Relaxed point defects in BaIr2Al2O7 (P63/m)

Each is one defect in a periodic cell, named by the atoms that it adds and removes. Nearby atoms may have rearranged, and its site needn't be the most stable one. Unless it was free, the lattice is the bulk crystal's, which may come from another functional.

Al in place of one O atom (Al17Ba8Ir16O55, charge -3), loosely relaxed in r2SCAN:
96
Lattice="10.4184 0 0 5.2092 9.0226 0 0 0 13.3214" pbc="T T T"
Ir 2.538 1.507 0.014
Ir 7.848 1.522 0.05
Ir 5.215 6.01 0.043
Ir 9.814 3.803 0.849
O 12.237 5.953 1.017
O 4.331 1.5 1.131
O 4.343 4.481 1.135
O 6.957 6.028 1.138
O 9.6 7.508 1.075
O 14.708 7.52 1.142
O 6.905 8.964 1.124
O 6.786 2.906 1.192
O 12.146 8.981 1.154
O 9.528 1.506 1.266
O 1.816 2.921 1.258
Al 5.208 0.02 1.563
Al 10.378 0.002 1.565
Al 2.606 4.43 1.565
Al 7.721 4.414 1.607
Al 10.294 5.7 2.205
O 5.149 0.078 3.317
Ba 5.144 2.999 3.318
O 2.699 4.549 3.334
Ba 7.748 7.487 3.312
Ba 12.999 7.495 3.286
Ba 10.635 2.711 3.412
O 7.444 4.542 3.361
O 5.22 8.903 3.35
Al 7.777 4.49 5.059
Al 13.022 4.546 5.07
Al 5.193 8.952 5.097
Al 10.396 9.011 5.051
O 4.347 1.495 5.546
O 6.926 2.992 5.548
O 9.508 4.437 5.538
O 4.323 4.49 5.545
O 12.173 6.037 5.534
O 9.509 7.539 5.536
O 14.717 7.484 5.539
O 6.916 8.978 5.546
O 12.129 8.995 5.502
O 9.59 1.443 5.588
O 12.163 3.075 5.591
O 6.972 6.015 5.565
Ir 2.588 1.497 6.641
Ir 7.811 1.481 6.637
Ir 5.208 5.996 6.643
Ir 10.401 6.001 6.598
Ir 5.203 3.001 6.687
Ir 10.414 2.991 6.722
Ir 7.806 7.506 6.703
Ir 13.004 7.518 6.688
O 3.444 0.022 7.791
O 8.686 0.007 7.79
O 0.881 1.47 7.836
O 6.092 1.5 7.772
O 3.445 2.978 7.764
O 8.658 2.958 7.824
O 6.096 4.512 7.796
O 11.306 4.536 7.802
O 3.481 6.014 7.776
O 8.689 5.963 7.766
O 6.05 7.495 7.8
O 11.22 7.546 7.755
Al 5.175 0.041 8.213
Al 2.638 4.505 8.218
Al 7.821 4.481 8.27
Al 5.197 8.995 8.259
O 5.137 0.132 9.94
O 2.842 4.473 9.933
Ba 10.395 6.085 9.938
O 7.808 4.552 10.006
Ba 5.285 5.978 10.034
O 15.557 8.909 9.984
Ba 7.812 1.461 10.055
Ba 2.582 1.55 10.057
Al 5.209 0.052 11.693
Al 2.636 4.556 11.677
Al 5.249 9.02 11.736
Al 7.903 4.474 11.823
O 11.354 4.686 11.859
O 11.422 7.661 11.923
O 8.584 2.888 12.026
O 3.489 0.007 12.146
O 0.967 1.394 12.06
O 3.54 6.039 12.135
O 8.725 6.077 12.061
O 8.744 0.055 12.227
O 6.097 1.498 12.201
O 3.396 3.032 12.201
O 6.13 4.538 12.232
O 6.062 7.483 12.193
Ir 10.502 6.001 13.118
Ir 13.041 7.544 13.225
Ir 5.172 2.992 13.286
Ir 7.832 7.502 13.261

Al in place of one O atom (Al17Ba8Ir16O55, charge -2, atomic moments summing to 0.6 μB), loosely relaxed in r2SCAN:
96
Lattice="10.4184 0 0 5.2092 9.0226 0 0 0 13.3214" pbc="T T T"
Ir 2.544 1.497 0.023
Ir 5.207 6.013 0.044
Ir 7.845 1.522 0.074
Ir 9.757 3.839 0.777
O 4.336 1.49 1.145
O 4.309 4.493 1.126
O 6.946 6.017 1.142
O 12.137 5.975 1.082
O 14.704 7.521 1.149
O 6.921 8.945 1.135
O 12.132 8.985 1.142
O 1.796 2.936 1.235
O 6.785 2.916 1.198
O 9.651 7.425 1.173
O 9.521 1.505 1.292
Al 5.206 0.013 1.579
Al 10.387 0.003 1.567
Al 2.581 4.438 1.571
Al 7.711 4.421 1.619
Al 10.345 5.769 2.049
O 5.16 0.022 3.327
Ba 5.14 3.002 3.331
O 2.653 4.574 3.335
Ba 7.717 7.471 3.339
Ba 13.046 7.544 3.315
Ba 10.605 2.734 3.402
O 7.48 4.553 3.368
O 5.233 8.896 3.355
Al 7.784 4.484 5.071
Al 13.015 4.555 5.074
Al 5.203 8.959 5.109
Al 10.393 8.998 5.065
O 4.348 1.487 5.541
O 6.932 2.99 5.548
O 9.525 4.444 5.52
O 4.318 4.491 5.539
O 12.159 6.053 5.517
O 9.503 7.514 5.518
O 14.721 7.493 5.544
O 6.926 8.969 5.545
O 12.125 9 5.509
O 9.594 1.445 5.584
O 12.165 3.071 5.577
O 6.973 6.006 5.57
Ir 2.589 1.495 6.636
Ir 7.815 1.481 6.642
Ir 5.207 5.997 6.642
Ir 10.4 5.999 6.602
Ir 5.204 2.999 6.682
Ir 10.422 2.99 6.713
Ir 7.808 7.497 6.705
Ir 13.002 7.523 6.686
O 11.214 7.557 7.742
O 3.451 0.021 7.785
O 8.68 0.006 7.807
O 0.88 1.471 7.836
O 6.104 1.515 7.781
O 3.448 2.969 7.758
O 8.67 2.953 7.819
O 6.09 4.51 7.793
O 11.314 4.534 7.794
O 8.68 5.943 7.771
O 3.477 6.013 7.768
O 6.051 7.495 7.801
Al 5.182 0.057 8.212
Al 2.645 4.497 8.208
Al 7.813 4.46 8.266
Al 5.197 8.995 8.264
O 5.145 0.141 9.941
O 2.872 4.464 9.92
Ba 10.403 6.108 9.884
O 7.798 4.468 10.009
Ba 5.263 5.981 10.019
O 5.142 8.904 9.995
Ba 2.586 1.535 10.053
Ba 7.859 1.496 10.078
Al 5.221 0.071 11.687
Al 2.639 4.543 11.654
Al 5.263 9.011 11.748
Al 7.873 4.476 11.801
O 11.349 4.679 11.776
O 11.427 7.673 11.922
O 8.69 6.081 12.004
O 0.969 1.392 12.07
O 6.112 1.518 12.2
O 3.387 3.022 12.204
O 8.666 2.959 12.173
O 6.116 4.534 12.227
O 3.518 6.028 12.155
O 6.096 7.481 12.214
O 8.722 9.017 12.184
O 8.756 0.044 12.254
Ir 10.477 6.003 12.993
Ir 13.019 7.544 13.24
Ir 5.162 2.996 13.294
Ir 7.846 7.473 13.276

Ir in place of one O atom (Al16Ba8Ir17O55, charge -1), loosely relaxed in r2SCAN:
96
Lattice="10.4184 0 0 5.2092 9.0226 0 0 0 13.3214" pbc="T T T"
Ir 2.635 1.51 0.014
Ir 5.207 6.029 0.009
Ir 7.864 1.546 0.06
Ir 10.49 3.067 0.087
O 9.597 7.69 0.996
O 4.381 1.559 1.133
O 4.339 4.505 1.117
O 6.931 6.065 1.09
O 12.29 6.07 1.067
O 14.736 7.532 1.12
O 6.966 9.004 1.144
O 12.202 9.018 1.124
O 9.634 1.482 1.154
O 1.825 2.977 1.188
O 6.872 2.985 1.174
Al 5.266 0.079 1.56
Al 13.031 4.527 1.587
Al 5.236 8.983 1.579
Al 7.628 4.508 1.74
Ir 9.905 4.827 1.863
O 5.228 0.007 3.315
O 2.67 4.563 3.342
Ba 7.879 7.435 3.276
Ba 13.019 7.511 3.302
O 5.209 8.915 3.343
Ba 10.528 2.71 3.431
Ba 5.075 3.005 3.363
O 7.191 4.589 3.443
Al 7.683 4.5 5.11
Al 12.992 4.547 5.087
Al 5.216 8.93 5.099
Al 10.414 9.019 5.067
O 4.359 1.496 5.546
O 9.441 4.461 5.499
O 12.134 6.049 5.512
O 9.509 7.543 5.509
O 6.949 8.981 5.515
O 12.136 8.984 5.534
O 9.583 1.412 5.586
O 6.898 2.966 5.585
O 12.13 3.056 5.555
O 4.285 4.484 5.589
O 6.945 6.05 5.614
O 14.71 7.482 5.553
Ir 2.588 1.506 6.629
Ir 10.37 6.004 6.601
Ir 7.807 1.47 6.658
Ir 5.185 2.999 6.726
Ir 10.385 2.998 6.689
Ir 5.186 6 6.672
Ir 7.81 7.524 6.713
Ir 12.991 7.505 6.709
O 3.472 0.048 7.786
O 0.872 1.502 7.794
O 6.101 1.5 7.799
O 3.413 2.992 7.808
O 8.65 2.975 7.818
O 6.08 4.517 7.836
O 11.252 4.534 7.771
O 8.685 5.989 7.813
O 13.868 5.988 7.819
O 6.047 7.517 7.801
O 11.209 7.51 7.775
O 13.882 9.012 7.836
Al 5.196 0.025 8.224
Al 10.41 0.004 8.243
Al 12.983 4.499 8.238
Al 7.817 4.497 8.27
O 5.181 0.116 9.956
Ba 2.606 1.511 9.999
Ba 7.826 1.533 10.037
O 7.852 4.499 10.02
O 12.966 4.494 9.982
Ba 5.226 6.023 10.003
Ba 10.443 6.025 9.985
O 5.234 9.019 9.983
Al 0.044 0.029 11.731
Al 5.242 0.053 11.701
Al 2.614 4.526 11.733
Al 7.873 4.555 11.787
O 11.419 7.62 11.95
O 3.503 0.037 12.134
O 0.935 1.492 12.144
O 3.506 6.025 12.11
O 8.757 6.075 12.133
O 8.741 0.108 12.172
O 6.134 1.519 12.209
O 3.463 3.018 12.161
O 6.126 4.562 12.184
O 11.331 4.564 12.236
O 6.061 7.521 12.179
O 8.723 3.07 12.265
Ir 13.076 7.572 13.212
Ir 5.22 3.034 13.285
Ir 10.514 6.141 13.269
Ir 7.838 7.549 13.255

Ir in place of one O atom (Al16Ba8Ir17O55, charge -3), loosely relaxed in r2SCAN:
96
Lattice="10.4184 0 0 5.2092 9.0226 0 0 0 13.3214" pbc="T T T"
Ir 7.842 1.542 0.071
Ir 10.447 3.107 0.122
Ir 10.48 6.034 0.051
O 6.875 6.074 1.043
O 9.566 7.66 0.994
O 4.356 1.509 1.091
O 4.258 4.497 1.062
O 12.263 6.082 1.078
O 14.708 7.532 1.082
O 6.932 8.997 1.099
O 12.184 8.997 1.118
O 9.608 1.482 1.163
O 1.806 2.974 1.154
O 6.803 2.952 1.183
Al 5.248 0.039 1.545
Al 12.966 4.532 1.566
Al 5.21 8.977 1.559
Al 7.41 4.512 1.875
Ir 9.631 4.801 2.07
Ba 4.915 2.919 3.346
O 13.024 4.549 3.329
Ba 7.905 7.42 3.253
Ba 13.03 7.49 3.289
O 5.185 8.857 3.318
O 10.445 9.015 3.303
Ba 10.689 2.667 3.428
O 6.581 4.72 3.412
Al 7.812 4.505 4.751
Al 13.004 4.557 5.083
Al 5.251 8.916 5.069
Al 10.457 8.996 5.056
O 4.4 1.464 5.548
O 6.983 2.976 5.477
O 12.167 6.054 5.523
O 4.32 7.471 5.528
O 9.568 7.54 5.538
O 6.98 8.966 5.514
O 12.185 8.975 5.5
O 9.65 1.401 5.582
O 12.19 3.072 5.612
O 9.517 4.433 5.622
O 4.298 4.48 5.55
O 7.051 6.012 5.584
Ir 2.638 1.488 6.637
Ir 7.854 1.482 6.607
Ir 5.247 5.981 6.609
Ir 10.417 5.999 6.632
Ir 5.252 3 6.656
Ir 10.431 2.974 6.728
Ir 7.858 7.497 6.701
Ir 13.035 7.505 6.7
O 3.506 0.028 7.796
O 8.705 0.002 7.816
O 0.943 1.435 7.828
O 6.145 1.507 7.754
O 8.68 2.944 7.832
O 3.491 2.978 7.802
O 6.122 4.508 7.79
O 11.284 4.52 7.81
O 3.498 5.968 7.789
O 6.082 7.484 7.783
O 11.278 7.545 7.82
O 8.733 5.998 7.851
Al 5.234 0.045 8.217
Al 2.609 4.48 8.214
Al 7.857 4.487 8.216
Al 5.229 8.989 8.226
O 5.189 0.197 9.946
Ba 2.609 1.492 9.986
Ba 7.835 1.525 10.025
O 2.583 4.476 9.96
O 7.84 4.477 9.997
Ba 5.24 5.989 9.966
Ba 10.458 6.021 10.02
O 5.204 8.951 9.966
Al 0.024 -0.001 11.714
Al 5.233 0.063 11.691
Al 2.613 4.51 11.712
Al 7.842 4.536 11.783
O 11.389 7.638 11.921
O 3.493 0.023 12.106
O 0.912 1.458 12.095
O 3.448 2.994 12.115
O 8.742 6.027 12.147
O 13.885 6.031 12.06
O 6.048 7.49 12.146
O 8.725 0.103 12.162
O 6.126 1.523 12.207
O 6.087 4.541 12.155
O 11.35 4.542 12.231
O 8.687 3.062 12.27
Ir 7.822 7.524 13.236
Ir 13.031 7.558 13.193
Ir 2.6 1.499 13.298
Ir 5.181 3.016 13.27
Ir 5.164 6.02 13.296

Ir in place of one O atom (Al16Ba8Ir17O55, charge -2, atomic moments summing to 0.6 μB), loosely relaxed in r2SCAN:
96
Lattice="10.4184 0 0 5.2092 9.0226 0 0 0 13.3214" pbc="T T T"
Ir 2.623 1.513 0.005
Ir 5.205 6.021 0.009
Ir 7.872 1.553 0.06
Ir 10.473 3.127 0.124
O 9.607 7.712 0.948
O 4.378 1.562 1.13
O 4.326 4.501 1.116
O 6.938 6.052 1.071
O 12.293 6.065 1.053
O 14.73 7.529 1.112
O 6.951 9.004 1.129
O 12.205 9.021 1.123
O 9.626 1.498 1.167
O 1.828 2.98 1.18
O 6.886 2.994 1.173
Al 5.266 0.083 1.551
Al 13.015 4.527 1.582
Al 5.222 8.987 1.574
Al 7.652 4.51 1.783
Ir 9.885 4.955 2.016
O 5.229 0.031 3.31
O 2.668 4.559 3.342
Ba 7.928 7.412 3.254
Ba 12.985 7.496 3.292
O 5.173 8.891 3.332
Ba 10.621 2.691 3.411
Ba 5.049 2.995 3.35
O 7.061 4.595 3.445
Al 5.206 0.001 5.062
Al 7.685 4.499 5.071
Al 12.992 4.554 5.088
Al 5.213 8.93 5.08
O 4.358 1.497 5.549
O 9.43 4.45 5.538
O 12.137 6.05 5.525
O 9.518 7.558 5.533
O 6.942 8.983 5.524
O 12.138 8.985 5.53
O 9.586 1.414 5.584
O 6.905 2.964 5.579
O 12.14 3.071 5.581
O 4.285 4.484 5.584
O 6.959 6.048 5.62
O 14.709 7.481 5.553
Ir 2.589 1.507 6.635
Ir 10.371 6.005 6.609
Ir 7.81 1.472 6.655
Ir 5.191 3 6.719
Ir 10.384 2.992 6.698
Ir 5.191 5.998 6.664
Ir 7.813 7.525 6.717
Ir 12.993 7.506 6.709
O 3.472 0.048 7.793
O 0.877 1.49 7.808
O 6.103 1.502 7.798
O 3.422 2.992 7.809
O 8.65 2.967 7.829
O 6.086 4.516 7.831
O 11.248 4.532 7.786
O 8.69 5.996 7.829
O 13.87 5.985 7.813
O 6.048 7.507 7.799
O 11.215 7.514 7.786
O 13.882 9.016 7.833
Al 5.198 0.028 8.227
Al 12.985 4.497 8.235
Al 15.618 9.016 8.236
Al 7.823 4.496 8.267
O 5.18 0.132 9.957
Ba 2.605 1.506 10.005
O 7.844 4.496 10.019
O 12.986 4.494 9.978
Ba 5.225 6.011 9.999
Ba 10.45 6.023 10.002
O 5.208 8.976 9.973
Ba 7.836 1.53 10.052
Al 0.05 0.006 11.722
Al 5.239 0.054 11.705
Al 2.622 4.523 11.731
Al 7.866 4.558 11.791
O 11.425 7.629 11.932
O 3.498 0.037 12.119
O 0.964 1.438 12.097
O 3.504 6.028 12.101
O 8.755 6.072 12.127
O 8.749 0.106 12.175
O 6.134 1.52 12.209
O 3.472 3.017 12.157
O 6.117 4.558 12.175
O 11.347 4.561 12.221
O 6.059 7.493 12.168
O 8.716 3.082 12.267
Ir 7.837 7.547 13.245
Ir 13.072 7.572 13.206
Ir 5.223 3.034 13.289
Ir 10.516 6.122 13.274

Ir in place of one O atom (Al16Ba8Ir17O55, charge -4, atomic moments summing to 1 μB), loosely relaxed in r2SCAN:
96
Lattice="10.4184 0 0 5.2092 9.0226 0 0 0 13.3214" pbc="T T T"
Ir 7.872 1.533 0.034
Ir 10.471 3.186 0.011
O 1.853 3.053 1.006
O 4.315 4.499 1.045
O 6.859 6.11 1.02
O 4.383 1.456 1.074
O 9.643 1.511 1.136
O 6.945 3.022 1.137
O 12.244 6.063 1.074
O 9.533 7.506 1.1
O 14.665 7.513 1.074
O 6.927 8.991 1.118
O 12.144 8.987 1.066
Ir 9.903 5.336 1.212
Al 13.013 4.581 1.511
Al 5.18 8.948 1.51
Al 10.42 8.96 1.524
Al 7.686 4.605 1.713
Ba 10.973 2.516 3.214
Ba 5.068 2.965 3.244
Ba 12.949 7.452 3.229
O 2.709 4.49 3.282
O 6.811 4.73 3.276
Ba 7.814 7.459 3.261
O 5.154 8.839 3.289
O 10.443 9.003 3.294
Ir 9.775 5.015 3.634
Al 7.714 4.559 4.813
Al 12.98 4.556 5.028
Al 5.187 8.935 5.043
Al 10.447 9.02 5.04
O 6.954 3.021 5.444
O 4.379 1.505 5.476
O 9.649 1.473 5.486
O 1.764 3.052 5.543
O 4.289 4.502 5.516
O 14.698 7.488 5.507
O 6.926 8.965 5.481
O 12.178 8.999 5.474
O 6.976 6.044 5.586
O 12.177 6.042 5.583
O 9.575 7.597 5.629
O 9.501 4.542 5.71
Ir 2.624 1.491 6.586
Ir 7.854 1.521 6.55
Ir 5.23 3.018 6.616
Ir 5.2 6.004 6.608
Ir 10.443 3.011 6.681
Ir 10.424 6.047 6.729
Ir 7.823 7.519 6.711
Ir 13.023 7.541 6.704
O 6.143 1.513 7.689
O 3.471 2.98 7.72
O 3.488 0.043 7.783
O 8.712 0.067 7.759
O 0.927 1.451 7.765
O 8.685 2.98 7.765
O 6.1 4.528 7.75
O 11.298 4.515 7.84
O 3.479 6.013 7.792
O 6.043 7.497 7.772
O 8.695 6.037 7.893
O 11.303 7.58 7.881
Al 5.221 0.071 8.214
Al 2.634 4.496 8.2
Al 7.833 4.492 8.21
Al 5.22 9.015 8.207
O 5.158 0.329 9.926
O 2.811 4.423 9.921
O 5.187 8.982 9.94
Ba 2.605 1.515 9.981
Ba 7.831 1.515 10.002
O 7.742 4.332 9.954
Ba 5.247 5.988 9.988
Ba 10.448 6.008 10.187
Al 0.017 0.001 11.694
Al 5.261 0.083 11.662
Al 2.646 4.444 11.673
Al 7.803 4.52 11.731
O 11.413 7.68 11.843
O 11.367 4.36 11.941
O 8.538 6.077 11.909
O 3.539 0.011 12.118
O 8.719 0.065 12.137
O 0.94 1.428 12.073
O 3.526 2.941 12.124
O 13.863 5.986 12.065
O 6.052 7.518 12.135
O 6.165 1.541 12.184
O 8.693 3.054 12.221
O 6.058 4.524 12.159
Ir 7.849 7.49 13.208
Ir 12.959 7.512 13.16
Ir 2.628 1.477 13.275
Ir 5.235 3.003 13.275
Ir 5.158 6.031 13.272
